Li2MoTe4 (I-42m)

This crystal was modelled from Cu2MoTe4 (I-42m; itself a constructed crystal) by replacing Cu by Li.

Structure relaxed by rev-vdW-DF2 in the program Quantum ESPRESSO. Also run on that structure: the hybrid HSE06 (VASP) and LMBJ (VASP). Relaxed separately: r2SCAN+rVV10 (VASP).

Computing times, on virtual CPUs of a shared Intel Xeon server
Method | k-points | One run
rev-vdW-DF2 (Quantum ESPRESSO) | 6×6×6 | 2.4 min on 6 CPUs
r2SCAN+rVV10 (VASP) | 6×6×6 | not given
LMBJ (VASP) | 6×6×6 | not given
HSE06 (VASP) | 4×4×4 | not given
PBEsol+DMFT (w2dynamics) | 6×6×6 | not given
One run is the wall time to compute the 7-atom cell from scratch, at fixed geometry with those k-points, plus any analysis of its bands, orbitals and charges, which differs between methods. DMFT's k-points and times are for primitive cells, which can have fewer atoms, and one run covers its bands and all the iterations of its loop.

Spin-orbit coupling is left out of the properties listed below, though the crystal holds Te. LMBJ is a local form of the modified Becke-Johnson model potential for band gaps.

The crystal is tetragonal (I-42m). Its primitive cell in extended XYZ format, in Å:
7
Lattice="-3.2118 3.2118 5.4379 3.2118 -3.2118 5.4379 3.2118 3.2118 -5.4379" pbc="T T T"
Li 3.212 0 0
Li 0 3.212 0
Mo 0 0 0
Te -1.77 1.77 6.986
Te 1.77 1.77 3.89
Te 1.77 -1.77 6.986
Te 1.442 1.442 -1.548

At 0 K, rev-vdW-DF2 finds no imaginary vibration at the zone centre.

Band gap (eV): rev-vdW-DF2 gives 0.09, HSE06 gives 0.57, r2SCAN+rVV10 gives 0.29, LMBJ gives 0.25
Formation energy (eV/atom): rev-vdW-DF2 gives −0.294, r2SCAN+rVV10 gives −0.402
Volume per atom (Å³): rev-vdW-DF2 gives 32.06, r2SCAN+rVV10 gives 32.55
Bulk modulus (GPa): rev-vdW-DF2 gives 13
Shear modulus (GPa): rev-vdW-DF2 gives 6
Highest TO phonon at Γ (cm⁻¹): rev-vdW-DF2 gives 370

Dynamical mean-field theory (PBEsol+DMFT in w2dynamics; U = 3.2 eV and J = 0.53 eV on Mo d; a static U of 2 eV on Te p) describes the paramagnet at 600 K. Such results depend on U and J, and some true Mott insulators stay metals. The paramagnet is a semimetal, or has a gap too narrow to survive at this temperature. It has no large unscreened d moment.